Relaxed point defects in Li3AlS3 (C2/c)

Each is one defect in a periodic cell, named by the atoms that it adds and removes. Nearby atoms may have rearranged, and its site needn't be the most stable one. Unless it was free, the lattice is the bulk crystal's, which may come from another functional.

P in place of one S atom (Al12Li36PS35, charge +3), loosely relaxed in r2SCAN+rVV10:
84
Lattice="0 -11.9642 0 -11.3584 0 -5.7136 -1.0704 -5.9821 -11.5599" pbc="T T T"
S -11.235 -12.935 -16.459
S -11.481 -16.622 -16.147
S -11.094 -9.338 -15.966
Li -9.476 -17.088 -14.883
Al -9.024 -9.033 -14.93
Li -7.685 -12.926 -14.705
Li -10.817 -12.54 -14.194
Al -11.74 -9.311 -13.813
S -5.623 -13.136 -13.459
S -5.678 -16.847 -13.314
S -5.371 -8.917 -13.154
Li -7.499 -15.286 -13.095
Li -7.402 -6.675 -12.964
S -9.758 -9.101 -12.782
S -9.136 -13.201 -12.692
S -9.543 -4.919 -12.464
Li -3.549 -12.688 -12.441
Al -3.313 -9.073 -12.172
Li -10.958 -6.977 -12.079
Al -10.145 -14.909 -11.868
Li -2.323 -17.008 -11.658
Li -6.964 -12.815 -11.512
Li -9.456 -11.133 -11.478
Al -6.052 -9.032 -10.988
Li -5.679 -5.135 -10.911
Li -1.568 -11.184 -10.551
S -7.074 -7.105 -10.516
Li -1.672 -14.64 -10.433
S -7.271 -10.776 -10.383
S -6.616 -14.836 -10.191
S -11.486 -2.68 -10.175
Li -8.997 -5.642 -10.108
S -3.977 -9.318 -10.006
Li -9.035 -8.694 -9.998
S -10.997 -7.008 -9.696
S -10.826 -10.672 -9.567
S -3.617 -4.851 -9.567
S -3.304 -13.186 -9.21
Li -5.279 -11.193 -9.108
Al -4.713 -15.017 -8.983
Li -3.892 -7.163 -8.857
Li -11.045 -12.797 -8.593
Li -1.49 -5.38 -8.569
Li -8.639 -11.022 -8.391
Li -7.128 -6.778 -8.124
Al -7.577 -2.945 -8.125
S -8.617 -4.874 -7.797
P -1.718 -13.406 -7.73
S -1.668 -7.613 -7.595
S -8.903 -13.25 -7.503
S -8.432 -8.823 -7.348
Li -10.472 -6.516 -7.337
S -1.452 -11.328 -7.236
Li -10.518 -3.306 -7.16
Li -3.508 -9.359 -6.951
S -5.603 -2.787 -6.932
S -5.451 -10.922 -6.752
S -5.155 -7.267 -6.784
Li -4.071 -12.734 -6.708
Al -6.428 -8.999 -6.298
Li -7.002 -12.706 -6.161
Li -5.276 -4.998 -5.981
Li -2.954 -6.969 -5.605
Li -8.541 -5.224 -5.407
Al -2.202 -2.554 -5.394
Li -10.264 -1.008 -5.448
Al -9.152 -8.905 -5.21
S -3.009 -4.588 -5.133
Li -1.61 -11.259 -4.807
S -3.313 -12.898 -4.46
S -2.717 -9.111 -4.431
Li -5.183 -11.26 -4.195
Li -5.116 -2.586 -4.179
S -7.138 -9.104 -4.139
S -6.643 -4.725 -3.987
S -7.056 -1.066 -3.781
Li -1.014 -4.982 -3.748
Al -0.676 -8.877 -3.409
Li -4.323 -4.991 -2.954
Al -3.467 -9.049 -2.295
Li -3.155 -0.78 -2.111
S -1.099 -4.869 -1.297
S -1.441 -8.858 -1.248
S -1.067 -1.251 -0.972

P in place of one S atom (Al12Li36PS35, charge +2, atomic moments summing to 0.5 μB), loosely relaxed in r2SCAN+rVV10:
84
Lattice="0 -11.9642 0 -11.3584 0 -5.7136 -1.0704 -5.9821 -11.5599" pbc="T T T"
S -11.13 -12.939 -16.375
S -11.439 -16.599 -16.295
S -11.069 -9.073 -15.98
Li -9.457 -17.117 -14.963
Al -9.043 -8.885 -14.925
Li -7.923 -12.929 -14.667
Li -11.133 -12.53 -14.015
Al -11.768 -9.023 -13.786
S -5.693 -16.896 -13.372
S -5.78 -13.225 -13.42
Li -7.561 -15.277 -13.07
S -5.336 -8.834 -13.138
Li -7.613 -6.563 -12.973
S -9.739 -8.801 -12.775
S -9.294 -13.168 -12.651
Li -3.639 -12.67 -12.589
S -9.531 -4.872 -12.571
Al -10.51 -14.915 -12.165
Al -3.3 -9.048 -12.11
Li -10.996 -6.754 -12.032
Li -2.312 -17.044 -11.759
Li -9.518 -10.961 -11.668
Li -7.12 -12.84 -11.45
Al -6.103 -8.867 -11.012
Li -5.735 -5.115 -10.975
Li -1.53 -14.616 -10.682
S -7.331 -10.659 -10.519
S -7.191 -6.995 -10.537
Li -1.416 -11.059 -10.203
S -6.448 -14.773 -10.119
Li -9.077 -8.604 -10.09
Li -9.133 -5.45 -10.12
S -11.396 -3.034 -10.095
S -4.069 -9.175 -9.967
S -10.869 -10.699 -9.674
S -3.676 -5.025 -9.742
S -11.008 -7.029 -9.624
Li -5.463 -10.978 -9.135
Al -4.6 -15.209 -8.883
S -2.734 -13.775 -8.779
Li -11.043 -12.914 -8.794
Li -1.484 -5.266 -8.751
Li -3.818 -7.122 -8.744
Li -8.702 -10.991 -8.518
Li -7.141 -6.747 -8.129
Al -7.5 -2.956 -8.104
S -8.617 -4.842 -7.757
S -1.442 -10.929 -7.663
S -8.81 -13.208 -7.598
S -1.645 -7.271 -7.547
P -1.541 -14.79 -7.39
S -8.357 -8.847 -7.381
Li -10.432 -6.512 -7.262
Li -3.334 -9.387 -7.119
Li -10.517 -3.27 -7.138
S -5.534 -2.899 -6.865
Li -3.77 -12.682 -6.823
S -5.325 -10.941 -6.793
S -5.17 -7.225 -6.779
Al -6.346 -9.024 -6.321
Li -6.898 -12.7 -6.235
Li -5.319 -5.068 -5.745
Li -3.013 -6.967 -5.565
Li -10.191 -0.928 -5.604
Li -8.615 -5.082 -5.333
Li -1.519 -11.217 -5.236
Al -9.049 -8.885 -5.237
Al -2.197 -2.958 -5.078
S -3.108 -12.98 -4.597
S -2.763 -9.141 -4.479
S -3.198 -4.815 -4.518
Li -5.051 -11.34 -4.241
S -7.067 -9.138 -4.163
Li -5.057 -2.618 -4.142
S -6.761 -4.685 -3.859
S -6.931 -1.013 -3.862
Al -0.723 -8.919 -3.463
Li -1.06 -5.145 -3.444
Li -4.674 -4.987 -2.629
Al -3.545 -9.071 -2.35
Li -3.087 -0.761 -2.214
S -1.507 -8.864 -1.305
S -1.004 -1.289 -1.071
S -1.067 -4.911 -1.008
